Relaxed surfaces of RhSb (Pnma)

Miller indices refer to the conventional cell with roughly a = 6.0 Å, b = 3.9 Å, c = 6.4 Å. A slab's termination, or an adsorbate's site, needn't be the most stable one. Unless it was free, the lattice is the bulk crystal's, which may come from another functional.

A (011) slab with O added as an adsorbate (1 O, 12 Rh and 12 Sb atoms), relaxed in RPBE with the first 14 atoms held:
25
Lattice="6.0739 0 0 0 7.5804 0 0 0 23.3792" pbc="T T F"
Sb 4.21 0.908 5.929
Sb 4.901 4.698 5.929
Rh 6.041 2.472 7.099
Rh 3.069 6.262 7.099
Rh 3.149 3.132 7.276
Rh 5.962 6.922 7.276
Sb 1.862 0.906 8.095
Sb 1.175 4.696 8.095
Sb 4.792 2.761 9.332
Sb 4.319 6.552 9.332
Rh 0.036 0.641 10.313
Rh 3.001 4.431 10.313
Rh 3.073 1.096 10.566
Rh 6.038 4.887 10.566
Sb 1.308 2.784 11.604
Sb 1.75 6.541 11.592
Sb 4.861 0.863 12.697
Sb 4.197 4.665 12.796
Rh 2.94 2.509 13.68
Rh 0.102 6.269 13.694
Rh 0.019 3.043 13.842
Rh 3.002 6.815 13.816
Sb 1.821 4.649 14.998
Sb 0.67 0.83 15.24
O 2.693 0.89 15.186

A (011) slab with O added as an adsorbate (1 O, 12 Rh and 12 Sb atoms), relaxed in RPBE with the first 14 atoms held:
25
Lattice="6.0739 0 0 0 7.5804 0 0 0 23.3792" pbc="T T F"
Sb 4.21 0.908 5.929
Sb 4.901 4.698 5.929
Rh 6.041 2.472 7.099
Rh 3.069 6.262 7.099
Rh 3.149 3.132 7.276
Rh 5.962 6.922 7.276
Sb 1.862 0.906 8.095
Sb 1.175 4.696 8.095
Sb 4.792 2.761 9.332
Sb 4.319 6.552 9.332
Rh 0.036 0.641 10.313
Rh 3.001 4.431 10.313
Rh 3.073 1.096 10.566
Rh 6.038 4.887 10.566
Sb 1.258 2.747 11.532
Sb 1.767 6.552 11.545
Sb 4.196 4.597 12.735
Sb 4.904 0.754 12.786
Rh 2.988 2.313 13.547
Rh 0.098 6.147 13.56
Rh 0.043 3.05 13.756
Rh 2.978 6.727 13.82
Sb 1.168 0.81 14.926
Sb 1.733 4.626 15.131
O 3.205 3.296 15.372

A (011) slab with O added as an adsorbate (1 O, 12 Rh and 12 Sb atoms), relaxed in RPBE with the first 14 atoms held:
25
Lattice="6.0739 0 0 0 7.5804 0 0 0 23.3792" pbc="T T F"
Sb 4.21 0.908 5.929
Sb 4.901 4.698 5.929
Rh 6.041 2.472 7.099
Rh 3.069 6.262 7.099
Rh 3.149 3.132 7.276
Rh 5.962 6.922 7.276
Sb 1.862 0.906 8.095
Sb 1.175 4.696 8.095
Sb 4.792 2.761 9.332
Sb 4.319 6.552 9.332
Rh 0.036 0.641 10.313
Rh 3.001 4.431 10.313
Rh 3.073 1.096 10.566
Rh 6.038 4.887 10.566
Sb 1.272 2.769 11.544
Sb 1.757 6.543 11.551
Sb 4.867 0.834 12.773
Sb 4.195 4.623 12.791
Rh 2.911 2.422 13.594
Rh 0.102 6.184 13.59
Rh 0.017 3.051 13.767
Rh 3.006 6.817 13.789
Sb 1.195 0.828 14.915
Sb 1.847 4.611 14.951
O 0.627 0.92 16.677

A (011) slab (12 Rh and 12 Sb atoms), relaxed in RPBE with the first 14 atoms held:
24
Lattice="6.0739 0 0 0 7.5804 0 0 0 23.3792" pbc="T T F"
Sb 4.21 0.908 5.929
Sb 4.901 4.698 5.929
Rh 6.041 2.472 7.099
Rh 3.069 6.262 7.099
Rh 3.149 3.132 7.276
Rh 5.962 6.922 7.276
Sb 1.862 0.906 8.095
Sb 1.175 4.696 8.095
Sb 4.792 2.761 9.332
Sb 4.319 6.552 9.332
Rh 0.036 0.641 10.313
Rh 3.001 4.431 10.313
Rh 3.073 1.096 10.566
Rh 6.038 4.887 10.566
Sb 1.283 2.764 11.548
Sb 1.756 6.554 11.549
Sb 4.903 0.827 12.784
Sb 4.214 4.618 12.783
Rh 2.927 2.39 13.602
Rh 0.115 6.179 13.603
Rh 0.034 3.05 13.782
Rh 3.008 6.841 13.781
Sb 1.87 4.614 14.95
Sb 1.177 0.825 14.951

A (011) slab with OH added as an adsorbate (1 H, 1 O, 12 Rh and 12 Sb atoms), relaxed in RPBE with the first 14 atoms held:
26
Lattice="6.0739 0 0 0 7.5804 0 0 0 23.3792" pbc="T T F"
Sb 4.21 0.908 5.929
Sb 4.901 4.698 5.929
Rh 6.041 2.472 7.099
Rh 3.069 6.262 7.099
Rh 3.149 3.132 7.276
Rh 5.962 6.922 7.276
Sb 1.862 0.906 8.095
Sb 1.175 4.696 8.095
Sb 4.792 2.761 9.332
Sb 4.319 6.552 9.332
Rh 0.036 0.641 10.313
Rh 3.001 4.431 10.313
Rh 3.073 1.096 10.566
Rh 6.038 4.887 10.566
Sb 1.27 2.748 11.541
Sb 1.754 6.565 11.545
Sb 4.268 4.637 12.747
Sb 4.899 0.83 12.783
Rh 2.929 2.42 13.613
Rh 0.117 6.225 13.629
Rh 0.013 3.022 13.785
Rh 2.998 6.845 13.795
Sb 1.867 4.602 14.809
Sb 1.177 0.838 14.993
O 2.142 4.686 16.806
H 2.779 4.001 17.077
